Relaxed structures: Pm-3m VIr3(110) on P213 RhSi(110)

3 cells of VIr3(110) on 2 of RhSi(110), with [1-11] along [1-10]; the film is strained by +0.5% and +0.5% in the plane and +0.0% along its normal. The learned potential PET-MAD placed the film on the substrate, for up to three pairs of terminations. DFT then relaxed up to 6 Å on each side of the interface, with the rest of the substrate held and the rest of the film rigid, and the same atoms of each slab alone.

The interface (45 Ir, 32 Rh, 32 Si and 15 V atoms), relaxed in r2SCAN+rVV10:
124
Lattice="0 6.6151 0 -9.3552 0 0 0 0 40.32" pbc="T T F"
Si -6.548 6.529 7.376
Si -1.871 6.529 7.376
Rh -8.868 5.916 7.903
Rh -4.191 5.916 7.903
Si -7.543 3.903 7.988
Si -2.866 3.903 7.988
Rh -5.25 3.37 8.591
Rh -0.572 3.37 8.591
Rh -7.508 1.649 8.774
Rh -2.83 1.649 8.774
Si -5.118 1.096 9.311
Si -0.441 1.096 9.311
Rh -6.586 5.67 9.595
Rh -1.908 5.67 9.595
Si -8.957 4.977 10.114
Si -4.28 4.977 10.114
Si -6.609 3.285 10.532
Si -1.932 3.285 10.532
Si -7.472 0.624 11.144
Si -2.795 0.624 11.144
Rh -8.886 2.641 11.152
Rh -4.209 2.641 11.152
Rh -5.139 6.609 11.801
Rh -0.461 6.609 11.801
Rh -7.48 4.952 12.174
Rh -2.802 4.952 12.174
Rh -6.564 2.294 12.779
Rh -1.886 2.294 12.779
Si -5.108 4.352 12.779
Si -0.43 4.352 12.779
Si -8.925 1.654 13.387
Si -4.247 1.654 13.387
Si -6.586 0 13.824
Si -1.908 0 13.824
Si -7.447 3.916 14.432
Si -2.769 3.916 14.432
Rh -8.902 5.975 14.432
Rh -4.225 5.975 14.432
Rh -5.137 3.295 15.091
Rh -0.459 3.293 15.079
Rh -2.801 1.668 15.448
Rh -7.481 1.669 15.453
Rh -1.865 5.618 16.048
Si -5.085 1.054 16.125
Si -0.416 1.054 16.115
Rh -6.536 5.625 16.052
Si -8.966 4.928 16.676
Si -4.288 4.939 16.683
Si -6.568 3.253 17.167
Si -1.891 3.276 17.173
Si -7.4 0.649 17.683
Si -2.713 0.654 17.693
Rh -8.964 2.638 17.805
Rh -4.22 2.637 17.816
Rh -0.466 6.547 18.34
Rh -5.128 6.562 18.372
Rh -7.546 4.962 18.554
Rh -2.865 4.986 18.562
Rh -6.64 2.301 19.37
Rh -1.955 2.348 19.49
Si -5.11 4.417 19.695
Si -0.408 4.413 19.754
Si -8.14 0.351 20.036
Si -3.446 0.396 20.077
Ir -5.883 0.169 21.046
Ir -1.114 0.16 21.016
Ir -9 2.412 20.988
Ir -4.362 2.446 20.978
Ir -7.355 4.539 21.114
Ir -2.75 4.511 21.113
V -1.946 2.361 22.281
Ir -6.634 2.36 22.423
V -5.09 4.586 22.403
Ir -0.398 4.577 22.419
V -8.155 0.131 22.517
Ir -3.501 0.145 22.451
Ir -5.842 0.146 23.717
Ir -1.165 0.161 23.724
Ir -8.977 2.359 23.713
Ir -4.286 2.361 23.709
Ir -7.421 4.561 23.755
Ir -2.716 4.574 23.757
V -6.624 2.355 25.021
V -0.403 4.568 25.045
Ir -8.188 0.154 25.088
V -3.493 0.155 25.089
Ir -1.952 2.36 25.074
Ir -5.068 4.562 25.077
Ir -5.848 0.155 26.403
Ir -1.169 0.155 26.404
Ir -8.966 2.361 26.403
Ir -4.288 2.36 26.404
Ir -7.406 4.565 26.404
Ir -2.73 4.566 26.403
V -8.187 0.154 27.747
Ir -3.511 0.154 27.747
Ir -6.629 2.36 27.747
V -1.95 2.359 27.747
V -5.068 4.564 27.747
Ir -0.393 4.565 27.747
Ir -5.847 0.157 29.093
Ir -1.172 0.154 29.093
Ir -8.965 2.362 29.093
Ir -4.29 2.359 29.093
Ir -7.409 4.564 29.093
Ir -2.728 4.567 29.093
Ir -8.189 0.155 30.422
V -3.508 0.152 30.42
V -6.627 2.357 30.42
Ir -1.952 2.36 30.422
Ir -5.071 4.565 30.422
V -0.39 4.562 30.42
Ir -5.854 0.147 31.844
Ir -1.165 0.163 31.848
Ir -8.972 2.352 31.844
Ir -4.283 2.368 31.848
Ir -7.402 4.573 31.848
Ir -2.735 4.557 31.844
V -8.184 0.155 32.88
V -1.947 2.36 32.88
V -5.065 4.565 32.88
Ir -3.512 0.154 32.962
Ir -6.631 2.359 32.962
Ir -0.394 4.564 32.962

The strained slab of Pm-3m VIr3(110) alone (45 Ir and 15 V atoms), relaxed in r2SCAN+rVV10:
60
Lattice="0 6.6151 0 -9.3552 0 0 0 0 25.6" pbc="T T F"
Ir -5.898 0.115 6.899
Ir -1.143 0.209 6.9
Ir -9.017 2.32 6.899
Ir -4.261 2.415 6.9
Ir -2.78 4.526 6.899
Ir -7.38 4.62 6.9
V -8.199 0.162 8.055
Ir -3.521 0.162 8.145
Ir -6.64 2.368 8.145
V -1.962 2.367 8.055
V -5.08 4.572 8.055
Ir -0.403 4.572 8.145
Ir -5.854 0.169 9.494
Ir -1.188 0.157 9.494
Ir -8.972 2.374 9.494
Ir -4.307 2.362 9.494
Ir -7.425 4.567 9.494
Ir -2.735 4.579 9.494
Ir -8.199 0.163 10.843
V -3.521 0.162 10.783
V -6.64 2.367 10.783
Ir -1.962 2.368 10.843
Ir -5.08 4.573 10.843
V -0.403 4.572 10.783
Ir -5.86 0.164 12.147
Ir -1.181 0.163 12.148
Ir -8.978 2.369 12.147
Ir -4.3 2.368 12.148
Ir -7.418 4.573 12.148
Ir -2.742 4.574 12.147
V -8.199 0.162 13.49
Ir -3.523 0.163 13.49
Ir -6.641 2.368 13.49
V -1.962 2.367 13.49
V -5.08 4.572 13.49
Ir -0.405 4.573 13.49
Ir -5.859 0.165 14.837
Ir -1.184 0.163 14.836
Ir -8.977 2.37 14.837
Ir -4.302 2.368 14.836
Ir -7.421 4.573 14.836
Ir -2.74 4.575 14.837
Ir -8.201 0.164 16.166
V -3.52 0.16 16.164
V -6.638 2.365 16.164
Ir -1.964 2.369 16.166
Ir -5.082 4.574 16.166
V -0.402 4.571 16.164
Ir -5.866 0.156 17.588
Ir -1.177 0.171 17.592
Ir -8.984 2.361 17.588
Ir -4.295 2.376 17.592
Ir -7.414 4.581 17.592
Ir -2.747 4.566 17.588
V -8.196 0.164 18.623
V -1.959 2.369 18.623
V -5.077 4.574 18.623
Ir -3.524 0.162 18.706
Ir -6.643 2.367 18.706
Ir -0.406 4.572 18.706

The interface (45 Ir, 32 Rh, 32 Si and 15 V atoms), relaxed in r2SCAN+rVV10:
124
Lattice="0 6.6151 0 -9.3552 0 0 0 0 40.32" pbc="T T F"
Si -6.548 6.529 7.383
Si -1.871 6.529 7.383
Rh -8.868 5.916 7.91
Rh -4.191 5.916 7.91
Si -7.543 3.903 7.995
Si -2.866 3.903 7.995
Rh -5.25 3.37 8.598
Rh -0.572 3.37 8.598
Rh -7.508 1.649 8.781
Rh -2.83 1.649 8.781
Si -5.118 1.096 9.318
Si -0.441 1.096 9.318
Rh -6.586 5.67 9.602
Rh -1.908 5.67 9.602
Si -8.957 4.977 10.122
Si -4.28 4.977 10.122
Si -6.609 3.285 10.539
Si -1.932 3.285 10.539
Si -7.472 0.624 11.151
Si -2.795 0.624 11.151
Rh -8.886 2.641 11.159
Rh -4.209 2.641 11.159
Rh -5.139 6.609 11.809
Rh -0.461 6.609 11.809
Rh -7.48 4.952 12.181
Rh -2.802 4.952 12.181
Rh -6.564 2.294 12.786
Rh -1.886 2.294 12.786
Si -5.108 4.352 12.786
Si -0.43 4.352 12.786
Si -8.925 1.654 13.395
Si -4.247 1.654 13.395
Si -6.586 0 13.831
Si -1.908 0 13.831
Si -7.447 3.916 14.44
Si -2.769 3.916 14.44
Rh -8.902 5.975 14.44
Rh -4.225 5.975 14.44
Rh -5.139 3.295 15.113
Rh -0.463 3.294 15.085
Rh -7.483 1.671 15.454
Rh -2.806 1.666 15.459
Si -5.096 1.063 16.143
Si -0.417 1.057 16.095
Rh -1.923 5.577 16.058
Rh -6.488 5.653 16.05
Si -8.987 4.938 16.654
Si -4.259 4.91 16.727
Si -6.56 3.226 17.22
Si -1.89 3.265 17.212
Si -2.738 0.641 17.654
Si -7.406 0.653 17.684
Rh -8.919 2.654 17.827
Rh -4.271 2.646 17.853
Rh -0.488 6.589 18.246
Rh -5.114 6.502 18.44
Rh -7.538 5.005 18.484
Rh -2.832 4.955 18.724
Rh -1.883 2.415 19.54
Rh -6.744 2.092 19.561
Si -5.255 4.282 19.696
Si -0.348 4.459 19.679
Si -8.249 0.179 20.006
Si -3.37 0.418 20.005
Ir -4.353 2.329 20.949
Ir -1.211 0.063 20.972
V -9.05 2.336 21.043
V -5.84 0.069 21.074
Ir -7.467 4.395 21.061
V -2.799 4.415 21.135
Ir -6.642 2.239 22.312
Ir -2.007 2.282 22.306
Ir -5.109 4.503 22.295
Ir -0.473 4.458 22.292
Ir -8.199 0.045 22.363
Ir -3.568 0.067 22.357
Ir -5.892 0.054 23.676
V -1.215 0.061 23.686
Ir -9.018 2.253 23.655
V -4.345 2.27 23.68
V -7.453 4.469 23.7
Ir -2.781 4.474 23.698
Ir -8.239 0.053 25.029
Ir -3.555 0.065 25.033
Ir -6.668 2.267 24.999
Ir -1.999 2.251 25.001
Ir -5.124 4.457 25.008
Ir -0.435 4.477 25.003
V -5.898 0.055 26.364
Ir -1.222 0.055 26.364
V -9.016 2.26 26.364
Ir -4.34 2.26 26.364
Ir -7.458 4.465 26.364
V -2.779 4.465 26.364
Ir -8.236 0.056 27.706
Ir -3.558 0.056 27.707
Ir -6.676 2.261 27.707
Ir -2 2.261 27.706
Ir -5.118 4.466 27.706
Ir -0.439 4.466 27.707
Ir -5.899 0.054 29.028
Ir -9.017 2.259 29.028
Ir -2.78 4.464 29.028
V -1.219 0.052 29.083
V -4.337 2.257 29.083
V -7.456 4.462 29.083
Ir -8.24 0.049 30.366
Ir -3.555 0.058 30.368
Ir -6.674 2.263 30.368
Ir -2.004 2.254 30.366
Ir -5.122 4.459 30.366
Ir -0.437 4.468 30.368
Ir -1.219 0.054 31.699
Ir -4.337 2.259 31.699
Ir -7.456 4.464 31.699
V -5.895 0.056 31.843
V -9.014 2.261 31.843
V -2.777 4.466 31.843
Ir -3.588 0.009 32.962
Ir -8.202 0.095 32.959
Ir -6.706 2.214 32.962
Ir -1.965 2.3 32.959
Ir -0.469 4.42 32.962
Ir -5.084 4.505 32.959

The strained slab of Pm-3m VIr3(110) alone (45 Ir and 15 V atoms), relaxed in r2SCAN+rVV10:
60
Lattice="0 6.6151 0 -9.3552 0 0 0 0 25.6" pbc="T T F"
Ir -1.238 0.057 6.895
Ir -4.357 2.262 6.895
Ir -7.475 4.467 6.895
V -5.915 0.057 6.983
V -9.034 2.262 6.983
V -2.797 4.467 6.983
Ir -3.581 0.047 7.99
Ir -8.251 0.068 7.99
Ir -6.699 2.252 7.99
Ir -2.014 2.273 7.99
Ir -5.132 4.478 7.99
Ir -0.463 4.457 7.99
Ir -5.916 0.057 9.418
V -1.237 0.056 9.449
Ir -9.034 2.262 9.418
V -4.355 2.261 9.449
V -7.473 4.466 9.449
Ir -2.798 4.467 9.418
Ir -8.257 0.054 10.758
Ir -3.574 0.061 10.758
Ir -6.692 2.266 10.758
Ir -2.021 2.259 10.758
Ir -5.139 4.464 10.758
Ir -0.456 4.471 10.758
V -5.915 0.057 12.11
Ir -1.239 0.057 12.11
V -9.033 2.262 12.11
Ir -4.357 2.262 12.11
Ir -7.475 4.467 12.11
V -2.796 4.467 12.11
Ir -8.253 0.058 13.452
Ir -3.575 0.057 13.453
Ir -6.693 2.262 13.453
Ir -2.017 2.263 13.452
Ir -5.135 4.468 13.452
Ir -0.457 4.468 13.453
Ir -5.915 0.056 14.774
V -1.236 0.054 14.828
Ir -9.034 2.261 14.774
V -4.354 2.259 14.828
V -7.473 4.464 14.828
Ir -2.797 4.466 14.774
Ir -8.257 0.051 16.112
Ir -3.572 0.06 16.113
Ir -6.691 2.265 16.113
Ir -2.021 2.256 16.112
Ir -5.139 4.461 16.112
Ir -0.454 4.47 16.113
Ir -1.236 0.056 17.444
Ir -4.354 2.261 17.444
Ir -7.473 4.466 17.444
V -5.912 0.057 17.589
V -9.031 2.263 17.589
V -2.794 4.468 17.589
Ir -3.605 0.011 18.708
Ir -8.219 0.097 18.705
Ir -6.723 2.216 18.708
Ir -1.982 2.302 18.705
Ir -0.486 4.421 18.708
Ir -5.101 4.507 18.705
